Relaxed point defects in LuBiO4 (P2/c)

Each is one defect in a periodic cell, named by the atoms that it adds and removes. Nearby atoms may have rearranged, and its site needn't be the most stable one. Unless it was free, the lattice is the bulk crystal's, which may come from another functional.

One interstitial Cu atom (Bi8CuLu8O32, net moment 0.9 μB), relaxed in r2SCAN with the lattice free:
49
Lattice="5.0056 5.385 5.6453 5.0171 -5.4177 5.6651 0.5638 -21.5874 -10.8747" pbc="T T T"
O 1.443 -18.648 -8.389
Bi 2.996 -20.441 -6.674
O 1.286 -13.817 -5.795
O 4.502 -21.273 -5.573
O 4.1 -16.011 -5.593
O 4.438 -18.604 -4.933
Lu 5.593 -20.228 -3.888
Lu 5.388 -14.848 -3.92
Bi 3.029 -12.156 -3.685
O 4.03 -16.441 -2.877
O 1.596 -7.808 -2.868
O 4.455 -11.004 -2.848
O 6.943 -18.692 -2.716
O 3.883 -13.586 -2.381
O 6.958 -21.45 -2.16
O 6.546 -15.866 -2.206
Lu 5.4 -17.579 -1.488
Bi 2.7 -9.247 -1.193
Lu 5.356 -12.15 -1.119
Bi 7.996 -20.025 -1.001
O 1.441 -2.761 -0.214
O 3.824 -10.664 -0.106
O 4.493 -5.362 -0.032
O 6.779 -13.722 0.054
O 9.077 -18.693 0.537
O 3.726 -7.924 0.492
O 6.917 -16.499 0.578
O 6.406 -11.09 0.573
Cu 5.258 -6.639 1.15
Bi 2.556 -1.369 1.178
Bi 7.867 -12.186 1.479
Lu 5.129 -9.588 1.603
Lu 5.314 -3.934 1.631
O 6.163 -7.706 2.46
O 4.067 -5.744 2.507
O 3.632 -0.277 2.624
O 4.014 -3.043 3.182
O 9.203 -13.818 3.327
O 6.196 -10.477 3.265
O 6.65 -5.221 3.276
Lu 5.086 -1.323 4.245
Lu 5.061 -6.736 4.354
Bi 7.762 -9.699 4.498
O 6.132 -2.97 5.417
O 6.115 -5.608 6.026
O 6.417 -0.255 5.986
O 9.157 -7.899 6.124
Bi 7.415 -1.402 7.397
O 8.605 -2.888 8.833

One Bi vacancy (Bi15Lu16O64, net moment 1 μB), relaxed in r2SCAN:
95
Lattice="0 -10.8295 0 10.3644 5.4148 0.2305 -11.0533 -21.659 10.5551" pbc="T T T"
O 3.903 -2.528 0.259
O 6.307 -5.787 0.444
O 1.067 -0.303 0.431
O 6.382 -0.283 0.408
O 8.991 -2.413 0.454
O 9.209 3.04 0.535
O 1.46 -5.645 0.617
Lu -0.228 -9.533 1.275
Lu 5.065 -4.141 1.343
Bi 2.505 -1.439 1.292
Lu 4.938 -9.528 1.436
O 2.307 -6.41 1.413
Bi 7.63 -6.927 1.468
Lu -0.09 -4.002 1.464
Bi 7.655 -1.357 1.576
O 3.186 -5.69 2.067
O -1.664 -10.995 2.441
O 3.695 -11.155 2.513
O -1.48 -5.576 2.456
O 1.16 -13.186 2.629
O 6.245 -7.952 2.637
O 6.324 -2.556 2.59
O -1.491 -13.697 2.917
O -1.414 -8.27 2.919
O 3.747 -3.084 2.915
O 0.914 -10.307 3.043
O 3.644 -8.425 3.014
O 6.229 -10.651 3.1
O 5.994 -5.208 3.123
O 0.846 -5.023 3.223
Bi -2.903 -9.482 3.816
Bi -2.903 -14.819 3.918
Bi 2.279 -14.713 4.103
Lu 4.927 -12.246 4.125
Lu -0.307 -12.03 4.089
Bi 2.356 -9.465 4.201
Lu 4.86 -6.87 4.163
Lu -0.421 -6.585 4.234
O -4.209 -19.291 5.042
O 3.478 -16.101 5.046
O -4.26 -13.844 5.1
O -1.638 -10.479 5.095
O 0.954 -8.214 5.105
O -1.685 -15.872 5.164
O 3.65 -10.656 5.171
O 0.916 -13.695 5.317
O -4.339 -16.609 5.596
O 3.518 -13.363 5.554
O -1.61 -13.177 5.628
O -4.362 -11.192 5.586
O -1.609 -18.601 5.718
O 0.954 -10.981 5.741
O 3.525 -7.982 5.699
O 0.799 -16.445 5.857
Lu -5.644 -20.406 6.541
Lu -5.636 -15.012 6.622
Bi 2.139 -17.682 6.746
Bi -3.057 -12.257 6.713
Lu -0.481 -20.289 6.78
Bi -3.079 -17.671 6.783
Lu -0.462 -14.868 6.846
Bi 2.126 -12.377 6.782
O -6.881 -22.006 7.557
O -7.02 -16.556 7.612
O -4.421 -24.188 7.795
O -4.484 -18.797 7.766
O -1.803 -16.45 7.833
O -1.872 -21.84 7.851
O -7.143 -19.272 7.928
O 0.772 -18.702 7.919
O 0.66 -13.184 7.976
O -6.992 -24.645 8.109
O -4.535 -21.432 8.301
O -1.846 -19.154 8.343
O -4.464 -16.083 8.257
O -1.841 -13.727 8.322
O 0.724 -15.907 8.523
O 0.578 -21.34 8.575
Bi -8.363 -25.636 9.244
Bi -3.26 -25.656 9.316
Lu -5.843 -23.023 9.295
Lu -5.872 -17.669 9.291
Bi -3.17 -20.354 9.352
Bi -8.415 -20.103 9.41
Lu -0.613 -23.008 9.546
Lu -0.612 -17.521 9.464
O -7.012 -26.794 10.194
O -9.979 -30.072 10.439
O -4.647 -24.68 10.448
O -9.728 -24.602 10.437
O -7.318 -21.605 10.368
O -2.068 -26.83 10.487
O -4.433 -19.229 10.535
O -7.102 -29.788 10.582
O -1.869 -21.369 10.576
